Relaxed surfaces of NaWO3 (Pm-3m)

Miller indices refer to the conventional cell with roughly a = 3.9 Å. A slab's termination, or an adsorbate's site, needn't be the most stable one. Unless it was free, the lattice is the bulk crystal's, which may come from another functional.

A (100) slab (3 Na, 9 O and 3 W atoms), relaxed in r2SCAN with the first 5 atoms held:
15
Lattice="3.8761 0 0 0 3.8761 0 0 0 24.5104" pbc="T T F"
Na 0 0 11.286
O 1.938 1.938 11.286
O 1.938 0 13.224
O 0 1.938 13.224
W 1.938 1.938 13.224
O 1.938 1.938 7.488
Na 0 0 7.605
W 1.938 1.938 9.3
O 1.938 0 9.387
O 0 1.938 9.387
Na 0 0 15.143
O 1.938 1.938 15.172
W 1.938 1.938 17.022
O 1.938 0 17.158
O 0 1.938 17.158

A (310) slab (18 Na, 54 O and 18 W atoms), relaxed in r2SCAN with the first 34 atoms held:
90
Lattice="7.7523 0 0 0 12.2575 0 0 0 25.8517" pbc="T T F"
O 1.938 5.516 11.087
O 5.814 5.516 11.087
O 1.938 11.645 11.087
O 5.814 11.645 11.087
O 0 3.677 11.7
W 1.938 3.677 11.7
O 3.876 3.677 11.7
W 5.814 3.677 11.7
Na 0 9.806 11.7
Na 3.876 9.806 11.7
O 1.938 1.839 12.313
O 5.814 1.839 12.313
O 1.938 7.967 12.313
O 5.814 7.967 12.313
O 0 0 12.926
W 1.938 0 12.926
O 3.876 0 12.926
W 5.814 0 12.926
Na 0 6.129 12.926
Na 3.876 6.129 12.926
O 1.938 4.29 13.539
O 5.814 4.29 13.539
O 1.938 10.419 13.539
O 5.814 10.419 13.539
Na 0 2.451 14.152
Na 3.876 2.451 14.152
O 0 8.58 14.152
W 1.938 8.58 14.152
O 3.876 8.58 14.152
W 5.814 8.58 14.152
O 1.938 0.613 14.764
O 5.814 0.613 14.764
O 1.938 6.742 14.764
O 5.814 6.742 14.764
O 1.938 3.206 6.723
O 1.938 9.939 7.622
O 5.814 12.256 7.714
W 1.938 2.223 8.128
Na 0.156 8.379 8.129
Na 3.721 8.379 8.129
O 3.965 2.068 8.24
O 7.664 2.068 8.24
O 1.938 0.381 8.281
W 5.814 1.763 8.394
O 5.814 6.754 8.67
O 1.938 6.861 8.694
W 1.938 10.886 9.114
O 3.898 11.032 9.238
O 7.731 11.032 9.238
Na 3.941 4.973 9.326
Na 7.687 4.973 9.326
W 5.814 11.167 9.301
O 5.814 3.037 9.83
O 1.938 3.133 9.764
O 5.814 9.246 9.769
O 1.938 9.224 10.078
W 5.814 7.364 10.39
W 1.938 7.343 10.453
O 3.885 7.369 10.496
O 7.744 7.369 10.496
Na 0.073 1.155 10.727
Na 3.803 1.155 10.727
Na 3.949 11.102 15.125
Na 7.68 11.102 15.125
O 0.009 4.888 15.356
O 3.867 4.888 15.356
W 5.814 4.914 15.398
W 1.938 4.893 15.462
O 5.814 3.034 15.774
O 1.938 9.22 16.022
O 1.938 3.011 16.082
O 5.814 9.125 16.088
Na 0.065 7.285 16.525
Na 3.811 7.285 16.525
W 1.938 1.091 16.55
O 0.022 1.226 16.614
O 3.854 1.226 16.614
W 5.814 1.371 16.738
O 5.814 5.396 17.158
O 1.938 5.503 17.182
W 1.938 10.494 17.458
O 0.089 10.19 17.611
O 3.787 10.19 17.611
O 5.814 11.876 17.57
Na 4.032 3.879 17.723
Na 7.597 3.879 17.723
W 5.814 10.035 17.723
O 1.938 0.002 18.138
O 5.814 2.318 18.229
O 5.814 9.051 19.128

A (210) slab (6 Na, 18 O and 6 W atoms, net moment 0.3 μB), relaxed in r2SCAN with the first 10 atoms held:
30
Lattice="3.8761 0 0 0 8.6673 0 0 0 24.3541" pbc="T T F"
O 0 0.867 10.877
W 1.938 0.867 10.877
O 1.938 5.2 10.877
Na 0 3.467 11.744
O 1.938 7.801 11.744
O 1.938 1.733 12.61
O 0 6.067 12.61
W 1.938 6.067 12.61
Na 0 0 13.477
O 1.938 4.334 13.477
O 1.938 3.11 7.613
Na 0 1.75 7.854
O 0 7.715 7.915
W 1.938 7.648 7.99
O 1.938 5.813 8.06
O 1.938 0.601 8.881
W 1.938 4.123 9.036
O 0 4.247 9.195
Na 0 6.538 10.206
O 1.938 2.682 10.262
O 0 2.601 14.335
O 1.938 6.994 14.306
W 1.938 2.7 14.399
O 1.938 0.909 15.376
W 1.938 7.723 15.989
O 0 7.884 16.023
O 1.938 3.431 16.095
Na 0 1.747 16.518
Na 0 5.07 16.516
O 1.938 6.434 17.211

A (211) slab (14 Na, 42 O and 14 W atoms), relaxed in r2SCAN with the first 24 atoms held:
70
Lattice="6.7137 0 0 0 10.9634 0 0 0 25.897" pbc="T T F"
O 0 1.37 11.366
O 0 4.111 11.366
O 0 6.852 11.366
O 0 9.593 11.366
O 2.238 0 12.157
Na 2.238 2.741 12.157
W 5.595 2.741 12.157
O 2.238 5.482 12.157
Na 2.238 8.223 12.157
W 5.595 8.223 12.157
O 4.476 1.37 12.949
O 4.476 4.111 12.949
O 4.476 6.852 12.949
O 4.476 9.593 12.949
Na 0 0 13.74
W 3.357 0 13.74
O 0 2.741 13.74
Na 0 5.482 13.74
W 3.357 5.482 13.74
O 0 8.223 13.74
O 2.238 1.37 14.531
O 2.238 4.111 14.531
O 2.238 6.852 14.531
O 2.238 9.593 14.531
Na 2.351 5.457 7.48
O 1.839 3.008 7.62
O 2.646 7.761 7.562
O 5.145 8.746 7.875
O 4.118 1.219 8.035
W 5.066 10.637 8.068
O 4.322 3.942 8.19
Na 0.45 7.94 8.617
Na 6.423 3.179 8.673
W 3.09 2.816 8.832
O 0.243 5.49 8.942
W 3.517 8.507 8.921
O 6.613 10.951 8.967
O 2.21 9.599 9.78
O 2.222 1.375 9.858
O 2.328 4.105 9.975
O 2.295 6.884 9.961
Na 4.428 5.353 10.521
W 1.114 5.566 10.522
O 4.508 8.192 10.525
W 1.115 0.003 10.6
O 4.52 2.678 10.608
Na 4.342 0.224 10.85
Na 4.609 8.455 15.044
Na 4.537 2.628 15.346
W 1.104 8.235 15.293
O 4.456 10.908 15.321
W 1.127 2.814 15.381
O 4.417 5.431 15.358
O 6.616 1.375 15.903
O 6.643 4.14 15.935
O 0.025 9.586 16.043
O 0.007 6.842 16.1
O 2.311 8.158 16.949
W 5.798 0.091 17.03
O 1.984 2.758 16.961
W 5.44 5.749 16.976
Na 2.501 0.433 17.242
Na 1.783 5.233 17.242
O 4.61 1.232 17.721
W 3.875 7.877 17.818
O 4.789 9.446 17.826
O 3.812 5.982 18.014
O 0.358 0.268 18.232
O 6.319 5.035 18.34
Na 6.588 2.71 18.417
